Relaxed point defects in V5Ga2C3 (R-3m)

Each is one defect in a periodic cell, named by the atoms that it adds and removes. Nearby atoms may have rearranged, and its site needn't be the most stable one. Unless it was free, the lattice is the bulk crystal's, which may come from another functional.

One Ga vacancy (C27Ga17V45), relaxed in LDA:
89
Lattice="5.7545 3.3223 14.9709 -2.8772 3.3223 14.9709 -1.4386 -0.8306 29.9418" pbc="T T T"
V 0 0 0.007
V 1.435 0.828 6.405
C 2.868 1.656 7.464
V 0.001 0 8.567
Ga 1.437 0.83 10.636
V 0.001 0 12.71
V -1.439 2.493 12.708
V 1.44 2.493 12.709
V 4.317 2.493 12.71
C 0.001 1.661 13.762
C 2.876 1.661 13.762
V -1.437 0.83 14.973
V 1.439 0.831 14.977
V 0.001 3.321 14.974
V 2.876 3.321 14.974
C 0 0 16.192
C -1.437 2.491 16.191
C 1.438 2.492 16.192
C 4.314 2.491 16.192
V -0.005 1.663 17.238
V 2.88 1.663 17.238
Ga 1.438 0.83 19.305
Ga -1.49 0.908 19.304
Ga -0.092 3.328 19.303
Ga 2.969 3.328 19.304
V -0.003 1.663 21.362
V 2.88 1.663 21.362
V 1.438 4.149 21.357
V 4.32 4.151 21.376
C -0.001 0 22.445
C 1.439 2.493 22.444
C 2.887 4.978 22.435
C -1.435 2.49 22.454
C 4.313 2.49 22.453
V -1.436 0.83 23.538
V 1.439 0.831 23.533
V 0.003 3.321 23.538
V 2.876 3.321 23.538
Ga 0.002 1.661 25.605
Ga 2.876 1.66 25.606
Ga 1.438 4.158 25.604
Ga 4.317 4.151 25.606
V -1.438 0.83 27.678
V 1.441 0.832 27.682
V 0.002 3.323 27.68
V 2.878 3.322 27.68
C 0 0 28.732
C -1.438 2.492 28.732
C 1.441 2.491 28.735
C 4.314 2.49 28.735
C 2.877 4.984 28.732
V -2.877 1.663 29.944
V 0 1.663 29.944
V 1.437 4.152 29.945
V 2.877 1.661 29.955
C -1.439 0.833 31.162
C 1.43 0.825 31.17
C 0 3.322 31.163
C 2.877 3.332 31.17
V 0.009 0.005 32.192
V -1.44 2.486 32.208
V 1.436 2.492 32.214
V 4.317 2.492 32.213
V 2.876 4.972 32.193
Ga -2.836 1.578 34.275
Ga -0.041 1.579 34.274
Ga 2.879 1.662 34.276
Ga 1.49 4.23 34.275
V -1.439 2.488 36.333
V 1.436 2.493 36.328
V 4.318 2.493 36.328
V 2.877 4.988 36.347
C -1.438 0.834 37.425
C 0.001 3.322 37.415
C 2.877 3.334 37.406
V -2.876 1.664 38.509
V 0.001 1.664 38.508
V 2.878 1.662 38.495
V 1.437 4.152 38.509
Ga -1.438 2.493 40.576
Ga 1.442 2.489 40.575
Ga 4.31 2.489 40.574
Ga 2.876 4.985 40.577
V 1.439 4.154 42.651
C 0 3.324 43.706
C 2.878 3.322 43.703
C 1.447 4.148 46.141
V -0.001 3.32 47.185
V 2.867 3.327 47.164
